Relaxed structures: C2221 BaNb2O6(010) on Fm-3m K2S(110)

1 cell of BaNb2O6(010) on 2 of K2S(110), with [100] along [001]; the film is strained by +1.2% and −4.9% in the plane and +1.2% along its normal. The learned potential PET-MAD placed the film on the substrate, for up to three pairs of terminations. DFT then relaxed up to 6 Å on each side of the interface, with the rest of the substrate held and the rest of the film rigid, and the same atoms of each slab alone.

The interface (12 Ba, 28 K, 24 Nb, 72 O and 14 S atoms), relaxed in r2SCAN+rVV10:
150
Lattice="0 7.3655 0 -10.4163 0 0 0 0 50.4" pbc="T T F"
K -7.815 1.71 7.225
K -2.607 1.71 7.225
K -7.815 5.657 7.224
K -2.607 5.657 7.224
S -5.212 7.364 7.393
S -0.004 7.364 7.393
S -7.818 3.683 9.74
S -2.61 3.683 9.74
K -5.211 1.86 9.853
K -0.003 1.86 9.853
K -5.211 5.505 9.857
K -0.003 5.505 9.857
S -5.208 0 12.404
S 0 0 12.404
K -7.812 1.841 12.404
K -2.604 1.841 12.404
K -7.812 5.524 12.404
K -2.604 5.524 12.404
K -5.208 1.841 15.008
K 0 1.841 15.008
S -7.812 3.683 15.008
S -2.604 3.683 15.008
K -5.208 5.524 15.008
K 0 5.524 15.008
S -5.208 0 17.612
S 0 0 17.612
K -7.812 1.841 17.612
K -2.604 1.841 17.612
K -7.812 5.524 17.612
K -2.604 5.524 17.612
K -10.389 1.935 19.967
K -0.015 5.504 20.082
S -2.645 3.669 20.163
K -5.133 5.529 20.342
K -5.324 1.819 20.413
S -7.79 3.778 20.399
S -0.082 0.093 22.352
K -2.507 1.771 22.607
K -2.329 5.514 22.82
K -7.794 6.224 22.787
K -9.113 2.599 23.132
S -4.843 7.193 23.241
O -3.03 3.572 24.437
O -7.692 0.92 24.528
Ba -5.212 1.986 25.389
O -0.114 4.198 25.62
O -8.001 5.644 25.684
O -2.388 5.807 25.776
Nb -2.076 3.794 25.945
O -10.277 7.114 25.911
Nb -8.373 0.296 26.042
O -1.624 1.889 25.986
Ba -5.149 5.744 26.194
Nb -1.6 0.04 26.426
O -8.982 2.174 26.455
Nb -8.85 4.077 26.489
O -6.678 0.473 27.022
O -6.788 3.63 27.019
O -3.704 3.586 27.036
O -3.696 0.502 27.067
O -1.437 4.147 28.151
O -9.025 4.314 28.283
O -8.915 7.31 28.26
O -1.408 7.323 28.259
O -6.517 5.742 28.728
O -3.799 5.75 28.735
Nb -3.52 0.319 28.948
Nb -6.833 3.833 28.931
Nb -7.215 0.178 29.004
Nb -3.114 3.952 28.977
Ba -10.354 2.069 29.221
O -7.572 2.082 29.27
O -2.784 2.059 29.303
O -5.205 0.584 29.73
O -5.146 3.538 29.661
Ba -0.018 5.77 29.934
O -7.756 4.364 30.68
O -2.572 7.123 30.683
O -2.575 4.377 30.765
O -7.752 7.1 30.764
Ba -5.165 5.739 31.573
O -10.384 0.551 31.716
O -10.356 3.564 31.721
O -8.014 2.05 32.155
O -2.306 2.065 32.154
Ba -5.16 2.059 32.342
Nb -1.913 0.169 32.404
Nb -8.413 3.942 32.397
Nb -8.659 0.287 32.504
Nb -1.671 3.828 32.509
O -9.035 5.731 32.714
O -1.283 5.75 32.715
O -6.662 4.212 33.221
O -3.679 4.198 33.241
O -6.642 7.282 33.24
O -3.665 7.27 33.218
O -8.883 0.498 34.384
O -1.455 0.541 34.409
O -8.87 3.566 34.41
O -1.439 3.618 34.387
O -6.509 2.048 34.906
O -3.812 2.068 34.904
Nb -6.878 0.101 35.114
Nb -3.446 4.015 35.12
Nb -3.215 0.294 35.227
Nb -7.114 3.82 35.222
Ba -10.366 5.739 35.286
O -7.544 5.733 35.474
O -2.78 5.75 35.483
O -5.183 4.241 35.896
O -5.14 7.24 35.896
Ba -10.373 2.055 36.045
O -7.756 0.681 36.87
O -2.572 3.44 36.873
O -2.575 0.694 36.954
O -7.752 3.418 36.953
Ba -5.162 2.057 37.739
O -10.393 4.259 37.91
O -10.347 7.221 37.915
O -7.966 5.729 38.331
Ba -5.16 5.742 38.301
O -2.358 5.754 38.335
Nb -8.285 0.264 38.64
Nb -2.038 3.855 38.645
Nb -1.605 0.121 38.682
Nb -8.719 3.996 38.676
O -8.996 2.064 38.89
O -1.33 2.053 38.89
O -6.624 0.47 39.436
O -3.789 0.469 39.408
O -6.53 3.645 39.406
O -3.7 3.648 39.438
O -8.877 4.192 40.559
O -1.438 4.174 40.592
O -8.881 7.311 40.596
O -1.441 7.289 40.562
Nb -3.618 0.354 41.232
Nb -6.701 3.764 41.228
Ba -10.368 2.06 41.28
O -6.847 5.609 41.617
O -3.465 5.878 41.629
Nb -7.307 0.166 41.752
Nb -3.014 3.955 41.751
O -5.327 0.554 41.932
O -2.739 1.913 41.866
O -7.583 2.207 41.869
O -4.991 3.565 41.933
Ba -10.365 5.741 42.089
O -1.993 4.189 43.18
O -8.325 7.289 43.181

The strained slab of C2221 BaNb2O6(010) alone (12 Ba, 24 Nb and 72 O atoms), relaxed in r2SCAN+rVV10:
108
Lattice="0 7.3655 0 -10.4163 0 0 0 0 32" pbc="T T F"
O -7.227 0.51 6.623
O -3.103 3.6 6.624
Ba -5.162 2.053 7.698
O -0.121 4.243 7.9
O -10.209 7.231 7.902
O -7.939 5.594 7.952
O -2.39 5.881 7.952
Nb -8.225 0.26 8.06
Nb -2.104 3.849 8.06
O -1.642 1.924 8.199
O -8.689 2.185 8.199
Ba -5.164 5.737 8.54
Nb -1.502 0.077 8.584
Nb -8.827 4.032 8.582
O -6.646 0.492 9.218
O -3.684 0.513 9.248
O -6.644 3.594 9.245
O -3.684 3.617 9.218
O -8.989 4.148 10.41
O -1.414 4.164 10.385
O -8.916 7.309 10.387
O -1.339 7.325 10.412
O -6.537 5.724 10.905
O -3.792 5.748 10.908
Nb -3.509 0.315 11.13
Nb -6.82 3.792 11.125
Nb -7.247 0.157 11.169
Nb -3.082 3.95 11.169
Ba -10.374 2.054 11.491
O -7.568 2.054 11.478
O -2.761 2.054 11.478
O -5.194 0.572 11.881
O -5.136 3.534 11.878
Ba -10.374 5.735 12.075
O -7.756 4.359 12.866
O -7.752 7.095 12.95
O -2.572 7.118 12.869
O -2.575 4.372 12.951
Ba -5.165 5.735 13.758
O -10.384 0.546 13.902
O -10.356 3.559 13.907
O -8.014 2.045 14.341
O -2.306 2.06 14.339
Ba -5.16 2.054 14.528
Nb -1.913 0.165 14.59
Nb -8.413 3.937 14.582
Nb -8.659 0.282 14.69
Nb -1.671 3.823 14.695
O -9.035 5.726 14.899
O -1.283 5.745 14.901
O -6.662 4.207 15.406
O -3.679 4.193 15.426
O -6.642 7.277 15.426
O -3.665 7.265 15.404
O -8.883 0.493 16.57
O -1.455 0.536 16.595
O -8.87 3.561 16.596
O -1.439 3.613 16.573
O -6.509 2.043 17.092
O -3.812 2.063 17.09
Nb -6.878 0.097 17.299
Nb -3.446 4.01 17.306
Nb -3.215 0.289 17.413
Nb -7.114 3.815 17.408
Ba -10.366 5.734 17.472
O -7.544 5.728 17.66
O -2.78 5.745 17.669
O -5.183 4.236 18.082
O -5.14 7.235 18.082
Ba -10.373 2.05 18.231
O -7.756 0.676 19.055
O -2.575 0.689 19.14
O -7.752 3.413 19.139
O -2.572 3.435 19.058
Ba -5.162 2.052 19.925
O -10.393 4.254 20.096
O -10.347 7.216 20.101
O -7.966 5.724 20.516
Ba -5.16 5.737 20.487
O -2.358 5.749 20.521
Nb -8.285 0.259 20.826
Nb -2.038 3.85 20.831
Nb -1.605 0.117 20.868
Nb -8.719 3.991 20.862
O -1.33 2.048 21.076
O -8.996 2.059 21.076
O -6.624 0.465 21.622
O -3.789 0.464 21.594
O -6.53 3.64 21.592
O -3.7 3.643 21.624
O -8.877 4.188 22.745
O -1.441 7.284 22.748
O -1.438 4.169 22.777
O -8.881 7.306 22.782
Nb -3.618 0.349 23.418
Nb -6.701 3.759 23.414
Ba -10.368 2.055 23.466
O -6.847 5.604 23.802
O -3.465 5.873 23.815
Nb -7.307 0.161 23.938
Nb -3.014 3.95 23.937
O -5.327 0.549 24.117
O -2.739 1.908 24.052
O -7.583 2.203 24.055
O -4.991 3.56 24.119
Ba -10.365 5.736 24.275
O -1.993 4.184 25.366
O -8.325 7.285 25.367
